Cs3TaPo4 (I-43m)

This crystal was derived from Rb3TaPo4 (I-43m; itself a constructed crystal) by replacing Rb by Cs.

How was it computed?
Structure relaxed by r2SCAN in our DFT code. Also run on that structure: the hybrid HSE06 (our DFT code). Relaxed separately: PBEsol (our DFT code).

Computing times, on virtual CPUs of a shared AMD EPYC server
Method | k-points | One run
r2SCAN (our DFT code) | 5×5×5 | 2.1 min on 1 CPU
PBEsol (our DFT code) | 5×5×5 | 62 s on 1 CPU
TPSS (VASP) | 5×5×5 | not given
TM (VASP) | 5×5×5 | not given
DSH (VASP) | 3×3×3 | not given
HSE06 (our DFT code) | 3×3×3 | 80 s on 4 CPUs
One run is the wall time to compute the 8-atom cell from scratch, at fixed geometry with those k-points, plus any analysis of its bands, orbitals and charges, which differs between methods. One run of DSH (VASP) leaves out the run for its permittivity.

Spin-orbit coupling splits the 6p bands of Po by 2 eV or more, so the gaps, masses and densities of states of a method without it are rough.

What does the calculation predict?
Property | Method and value
Band gap (eV) | r2SCAN gives 1.59, HSE06 gives 1.95, PBEsol gives 1.27
Formation energy (eV/atom) | r2SCAN gives −0.774, PBEsol gives −0.523
Volume per atom (Å³) | r2SCAN gives 51.80, PBEsol gives 48.55
Harmonic-mean electron mass (m_e) | r2SCAN gives 0.834, PBEsol gives 0.762
Harmonic-mean hole mass (m_e) | r2SCAN gives 0.96, PBEsol gives 0.87
Long-wavelength refractive index | r2SCAN gives 2.16

In r2SCAN the gap is direct; the valence edge is mainly Po p; the conduction edge is mainly Ta d. The hybrid DSH in the program VASP disagrees on the band gap, giving 2.62 eV. The machine-learned potential PET-MAD-S 1.6 has no result, as it shrinks the cell's volume by over 3%, and such a cell with this element isn't given.

What is known of its stability?
At 0 K, r2SCAN finds no imaginary vibration at the zone centre, though PBEsol finds almost no stiffness against one strain.

Where are the atoms?
{"space_group": "I-43m (No. 217)", "abc_angstrom": [9.393, 9.393, 9.393], "angles": [90, 90, 90], "sites": [["Cs", "6b", 0, 0, 0.5], ["Ta", "2a", 0, 0, 0], ["Po", "8c", 0.3334, 0.3334, 0.3334]]}

Ta has 4 Po at 2.71 Å.